Relaxed structures: amorphous Co67B18Fe15

A learned potential made each cell by melting and quenching, and DFT then relaxed it at 0 K.

A cell of the glass, with its volume free (B18Co66Fe15), relaxed in r2SCAN:
99
Lattice="9.9776 0 0 0 9.9776 0 0 0 9.9776" pbc="T T T"
B 2.942 5.471 0.075
Co 0.817 9.411 0.076
Co 8.123 8.822 0.235
Fe 6.122 3.651 0.254
Co 9.781 7.053 0.312
Co 7.815 5.498 0.404
Fe 2.407 1.407 0.459
Co 3.333 9.175 0.501
Co 5.08 1.379 0.643
Co 2.079 3.768 0.669
Co 4.153 7.049 0.71
B 5.865 5.865 1.005
Fe 8.475 3.261 1.17
B 1.748 8.007 1.35
Co 9.195 0.832 1.461
B 6.86 1.973 1.534
B 3.765 2.739 1.456
B 0.39 4.029 1.605
Co 4.21 4.712 1.583
Co 5.514 8.844 1.731
Co 2.007 6.1 1.757
Co 7.483 7.241 1.963
Co 9.392 5.686 2.167
Fe 9.682 8.433 2.159
Co 1.578 9.819 2.24
Co 1.064 2.212 2.32
B 5.902 0.809 2.404
Co 3.771 0.671 2.567
Fe 6.907 4.714 2.582
Co 7.597 9.589 2.688
Co 5.317 2.767 2.843
Co 5.204 6.618 2.834
Co 3.337 8.066 2.806
Co 9.139 3.535 3.379
Fe 1.368 4.586 3.424
Co 7.454 1.874 3.469
Co 3.027 3.042 3.466
B 4.963 4.685 3.513
Fe 9.58 0.764 3.746
Co 0.82 6.849 3.764
B 0.768 8.975 3.988
Co 3.292 5.858 4.075
Co 6.606 7.913 4.082
Co 5.61 0 4.182
Co 8.278 5.988 4.249
Co 8.883 8.257 4.287
Co 1.916 0.666 4.365
B 0.872 2.675 4.358
B 3.604 9.513 4.363
Co 7.104 3.851 4.844
Fe 4.019 1.488 4.958
Co 2.263 8.135 4.999
Co 5.876 5.855 5.069
Fe 4.523 3.828 5.29
Co 9.908 4.657 5.317
Co 7.682 0.054 5.399
Co 8.938 2.295 5.417
B 1.745 6.023 5.496
Fe 4.648 7.985 5.482
Co 6.259 1.911 5.781
Co 2.214 4.025 5.856
Co 0.096 9.625 5.96
Co 1.24 1.88 6.179
Co 9.836 6.844 6.202
Co 7.634 7.764 6.198
Co 3.739 5.993 6.523
Co 2.823 9.802 6.577
Fe 7.926 5.243 6.65
B 7.628 3.071 6.807
Co 5.452 9.834 6.8
Co 3.902 2.23 7.031
Co 1.936 7.459 7.148
Fe 5.788 4.089 7.298
Co 5.938 6.79 7.29
Co 9.951 3.606 7.41
B 3.66 4.168 7.414
Fe 8.733 1.402 7.533
Co 7.545 9.324 7.949
Fe 1.127 0.718 8.117
Fe 9.865 8.501 8.096
Co 5.983 1.865 8.201
Co 4.134 8.056 8.199
Co 1.986 2.873 8.279
Co 2.105 5.184 8.253
B 0.446 6.379 8.286
Co 8.332 6.741 8.389
B 2.309 8.993 8.543
Co 3.753 0.628 8.618
Co 7.962 3.661 8.693
B 6.718 5.388 8.659
Co 4.606 5.54 8.897
B 9.195 0.332 9.262
Co 4.02 3.25 9.347
Co 5.702 9.534 9.36
Co 2.011 7.236 9.487
Co 0.073 4.768 9.634
Co 6.269 7.319 9.598
Co 7.537 1.327 9.749
Co 0.082 2.234 9.686

A cell of the glass, with its volume free (B18Co68Fe15), relaxed in r2SCAN:
101
Lattice="10.0599 0 0 0 10.0599 0 0 0 10.0599" pbc="T T T"
Co 8.216 6.915 0.038
Co 1.389 0.68 0.162
Fe 9.776 8.868 0.183
Co 8.536 3.152 0.277
Co 1.172 7.012 0.71
Co 5.949 3.322 0.753
B 1.924 8.859 0.806
Co 3.67 3.655 0.899
B 2.684 1.926 1.14
Co 0.937 3.077 1.116
Co 9.89 5.15 1.095
Co 7.702 9.165 1.316
Co 6.995 1.402 1.493
Co 5.324 9.56 1.494
Fe 6.299 7.193 1.65
Co 9.487 1.191 1.742
Co 7.625 4.968 1.674
Co 2.364 5.22 1.783
Co 3.37 7.7 1.92
Co 4.898 5.403 2.053
Fe 2.808 0.068 2.167
B 8.062 2.936 2.192
Co 8.921 7.169 2.157
Co 4.54 1.746 2.267
Co 0.602 8.939 2.441
B 0.934 4.32 2.837
Co 5.983 3.565 3.016
Co 2.088 2.386 3.058
B 6.357 0.548 3.199
B 3.412 6.002 3.313
Fe 1.234 6.597 3.278
Co 9.837 2.812 3.469
B 8.024 3.964 3.582
Fe 6.929 8.504 3.645
Co 8.795 9.97 3.638
Co 3.683 3.869 3.681
Co 9.435 5.306 3.735
Co 7.107 6.053 3.682
Co 4.676 9.615 3.705
Co 4.892 7.258 3.821
B 3.327 1.056 3.946
Co 7.579 1.977 3.966
B 5.068 5.267 4.221
Co 2.658 8.267 4.212
Co 1.304 0.413 4.325
Co 9.008 7.572 4.377
B 0.695 8.512 4.499
Fe 5.166 1.985 4.625
Co 1.353 4.274 4.941
B 0.853 2.282 5.074
Co 6.775 4.259 5.111
Co 6.544 0.197 5.34
Co 3.204 5.786 5.283
B 5.498 8.506 5.339
Co 2.828 2.242 5.594
Co 9.054 3.683 5.618
Fe 9.149 1.347 5.723
Co 0.801 6.7 5.682
Fe 3.745 0.02 5.793
Co 5.882 6.363 5.863
Co 9.487 9.19 6.047
Fe 4.667 3.914 6.131
Co 8.423 5.942 6.086
B 1.198 0.858 6.242
Co 7.476 8.198 6.172
Fe 3.822 7.687 6.269
Co 6.973 2.412 6.355
Co 1.69 8.917 6.425
Fe 0.939 2.712 7.167
Co 2.636 4.427 7.213
Co 5.02 1.411 7.313
Co 0.329 5.003 7.34
Co 7.572 0.501 7.425
Fe 5.56 8.953 7.433
Co 6.735 4.435 7.497
B 3.353 2.578 7.556
Co 2.181 6.672 7.719
B 3.352 9.138 7.73
Co 4.615 5.922 7.762
Fe 9.718 7.403 7.841
Co 2.48 0.803 7.869
Co 8.793 2.737 7.912
Co 7.053 6.714 7.932
Fe 0.053 0.293 8.021
B 3.942 7.708 8.464
Co 4.538 3.737 8.741
Co 7.914 8.741 8.703
Co 8.605 5.092 8.802
Co 6.64 2.406 8.855
Co 1.616 8.598 8.85
Co 2.199 2.8 9.216
B 0.154 3.817 9.202
B 0.151 2.085 9.409
Co 6.145 0.171 9.456
Co 1.749 5.073 9.466
Co 5.743 7.841 9.584
Co 8.538 0.854 9.666
Co 4.181 1.467 9.756
Fe 6.117 5.393 9.794
Co 3.682 9.194 9.836
Co 3.743 6.345 10.023

A cell of the glass, with its volume free (B18Co66Fe15), relaxed in r2SCAN:
99
Lattice="9.9734 0 0 0 9.9734 0 0 0 9.9734" pbc="T T T"
Co 1.986 0.474 0
Co 4.139 6.852 0.017
B 4.112 3.392 0.107
B 7.21 3.212 0.217
B 9.324 5.617 0.46
Co 7.505 8.971 0.482
Co 5.649 4.73 0.717
Fe 6.655 6.818 0.673
Co 0.39 8.947 0.846
Co 5.128 8.999 0.801
Co 1.179 6.597 1.107
Co 0.817 4.249 1.25
Co 3.279 4.827 1.414
Co 2.787 8.384 1.401
Fe 0.444 1.804 1.522
Fe 5.495 2.593 1.637
Co 8.13 4.517 1.584
Co 7.967 2.047 1.727
Fe 2.783 2.48 1.705
Fe 8.722 7.25 1.834
Co 4.028 0.668 2.145
Co 8.736 9.826 2.251
Fe 4.62 6.724 2.395
Co 6.318 0.383 2.48
Co 1.807 0.217 2.591
B 5.099 4.563 2.736
Co 6.699 8.142 2.745
Co 0.064 5.689 2.98
Co 6.726 5.823 3.013
Co 0.407 8.172 3.149
Co 2.32 6.678 3.238
Co 9.489 3.119 3.301
B 1.515 2.122 3.44
Co 1.745 4.077 3.36
Co 4.266 8.787 3.45
B 3.543 5.12 3.481
Co 6.72 3.436 3.58
B 8.37 4.776 3.602
Co 3.963 3.077 3.706
Fe 0.068 0.754 4.081
Co 7.63 1.38 4.109
B 5.937 9.339 4.447
Fe 8.006 9.103 4.458
Fe 5.218 1.313 4.603
Co 8.606 6.853 4.553
Co 2.154 8.835 4.558
Co 2.841 1.115 4.708
Co 5.063 4.966 4.822
Co 5.949 7.311 4.906
B 0.014 8.826 5.042
Co 9.963 4.762 5.111
Co 2.569 4.876 5.333
Fe 7.409 5.009 5.343
Co 3.602 7.011 5.295
Co 1.166 2.634 5.478
Fe 0.991 6.919 5.451
Co 8.641 2.849 5.594
Co 4.249 9.367 5.873
Co 6.388 2.787 6.085
Co 1.035 0.234 6.206
Fe 8.747 0.638 6.292
Co 4.143 3.143 6.34
B 7.34 7.07 6.312
Fe 6.501 9.074 6.534
B 4.102 5.318 6.63
Co 9.091 8.237 6.724
B 0.882 5.313 6.851
Co 2.329 8.462 6.958
Co 6.064 5.335 7.131
Co 8.822 5.949 7.074
B 7.58 3.995 7.272
Co 2.105 3.742 7.386
Co 9.612 3.774 7.446
Co 2.853 1.19 7.477
Co 2.52 6.202 7.523
Co 4.754 7.374 7.468
Co 5.405 1.018 7.621
B 0.589 7.068 7.648
Fe 0.482 1.734 8.033
Co 7.903 2.131 8.094
B 3.832 2.774 8.331
Co 7.048 7.403 8.32
Co 7.924 9.724 8.27
Co 0.491 9.383 8.374
Co 5.857 3.226 8.677
Co 4.067 4.823 8.654
Fe 3.827 9.173 8.734
B 5.983 9.189 8.779
Co 0.637 5.349 8.927
B 5.753 5.905 8.984
Co 7.717 4.984 9.101
Co 1.882 7.759 9.234
Co 9.231 7.382 9.308
Co 2.068 3.07 9.544
B 2.455 5.654 9.615
Co 4.181 1.394 9.777
Co 9.343 3.253 9.778
Co 9.126 0.8 9.893
Co 6.536 1.084 9.93

A cell of the glass, with its volume free (B18Co68Fe15), relaxed in r2SCAN:
101
Lattice="10.0595 0 0 0 10.0595 0 0 0 10.0595" pbc="T T T"
Co 4.754 4.04 0.011
Co 5.974 9.496 0.167
Fe 3.779 0.345 0.288
Co 6.926 4.86 0.259
Co 7.809 7.565 0.341
Co 9.745 0.449 0.378
Co 5.455 6.815 0.42
B 0.4 4.543 0.495
Co 1.768 9.32 0.559
Co 2.453 3.893 0.901
B 4.002 2.372 1.003
Co 0.007 7.958 0.985
Co 8.402 3.407 1.279
Fe 1.602 6.059 1.34
Co 3.359 7.736 1.265
Co 1.809 1.57 1.383
Co 9.079 5.712 1.39
Fe 7.596 1.204 1.531
B 8.494 9.222 1.507
B 9.831 1.829 1.832
B 4.743 9.194 1.927
Co 5.292 1.119 2.064
Fe 4.257 5.201 2.142
Co 6.598 8.514 2.159
Co 0.422 3.689 2.264
Fe 6.851 6.181 2.26
Co 6.241 3.343 2.668
Co 0.143 9.973 2.65
Co 3.09 10.044 2.672
Co 1.559 8.1 2.753
Co 3.491 2.557 2.912
Co 4.819 7.322 3.041
Co 8.822 7.619 2.952
B 2.773 6.599 3.256
Co 2.299 4.557 3.363
Co 7.893 9.849 3.444
Co 0.47 5.991 3.466
B 6.744 1.47 3.582
Co 8.717 2.189 3.565
Fe 8.36 4.775 3.579
Co 1.162 1.841 3.788
Co 5.466 9.719 3.978
B 4.385 3.944 4.074
Co 5.933 5.302 4.204
B 3.005 1.253 4.427
B 0.235 8.276 4.351
Co 6.818 7.613 4.581
Co 1.872 9.577 4.585
Fe 5.046 1.971 4.687
Co 0.217 3.878 4.67
B 8.623 8.55 4.817
Co 3.672 5.669 4.947
Co 9.698 0.163 5.019
Co 3.939 8.111 4.952
Co 1.781 7.217 5.054
Co 2.724 3.238 5.25
Fe 7.286 3.175 5.348
Co 9.253 6.618 5.311
Fe 7.424 0.649 5.566
Co 3.875 0.194 5.918
Co 9.506 2.198 5.945
Co 5.165 4.045 6.12
Fe 1.457 5.176 6.099
Co 7.215 5.567 6.123
Co 1.602 1.071 6.249
B 2.515 8.791 6.325
Co 5.844 9.178 6.324
Fe 5.228 6.827 6.435
Co 0.515 8.652 6.623
Co 9.167 4.524 6.703
Fe 7.971 8.153 6.731
Co 5.914 1.811 7.028
Co 3.594 2.161 7.055
B 7.97 1.895 7.268
Co 2.793 6.92 7.257
Co 1.246 3.06 7.404
Co 3.325 4.54 7.514
Co 10.054 6.549 7.578
Co 9.954 0.838 7.961
B 9.288 2.883 7.957
Co 7.02 3.743 7.967
Co 7.3 0.103 8.107
B 4.981 3.323 8.135
Co 2.405 9.794 8.123
Co 4.765 0.129 8.206
Co 5.398 5.565 8.335
Fe 7.743 6.266 8.371
Co 6.216 8.033 8.432
Fe 1.384 5.003 8.783
Fe 9.289 8.643 8.785
Co 3.938 8.098 9.018
Co 3.012 2.352 9.21
Co 9.038 4.517 9.168
Co 1.53 7.508 9.188
B 1.442 0.942 9.424
Co 8.124 2.023 9.381
Co 5.726 1.934 9.658
Co 3.354 5.896 9.674
B 9.751 6.489 9.651
Co 0.462 2.677 9.779
B 7.932 9.892 9.96
